Relaxed structures from a DFT study of gaseous Rh(CO)2(NO); name: dicarbonyl(nitrosyl)rhodium

They can include metastable forms and fragments. An ion may have rearranged or come apart. Learned potentials proposed many of the starting structures.

The neutral form of Rh(CO)2(NO) (2 C, 1 N, 3 O and 1 Rh atoms, singlet), relaxed in ωB97X-D3(BJ):
7
pbc="F F F"
Rh 0.222 0.06 -0.029
C -1.195 -0.714 -1.107
O -1.981 -1.164 -1.79
C -0.664 0.224 1.704
O -1.127 0.347 2.731
N 1.851 0.491 -0.557
O 2.895 0.756 -0.952

The cation of Rh(CO)2(NO) (2 C, 1 N, 3 O and 1 Rh atoms, charge +1, doublet), relaxed in ωB97X-D3(BJ):
7
pbc="F F F"
Rh 0.458 0.238 0.506
C -0.667 -0.366 -0.85
O -1.333 -0.73 -1.679
C -1.038 0.104 1.807
O -1.899 0.018 2.516
N 2.016 0.42 -0.634
O 2.462 0.317 -1.665

The anion of Rh(CO)2(NO) (2 C, 1 N, 3 O and 1 Rh atoms, charge -1, doublet), relaxed in ωB97X-D3(BJ):
7
pbc="F F F"
Rh 0.219 0.062 -0.074
C -1.203 -0.752 -0.969
O -2.125 -1.252 -1.459
C -0.62 0.228 1.586
O -1.202 0.297 2.584
N 1.919 0.552 -0.649
O 3.011 0.865 -1.019
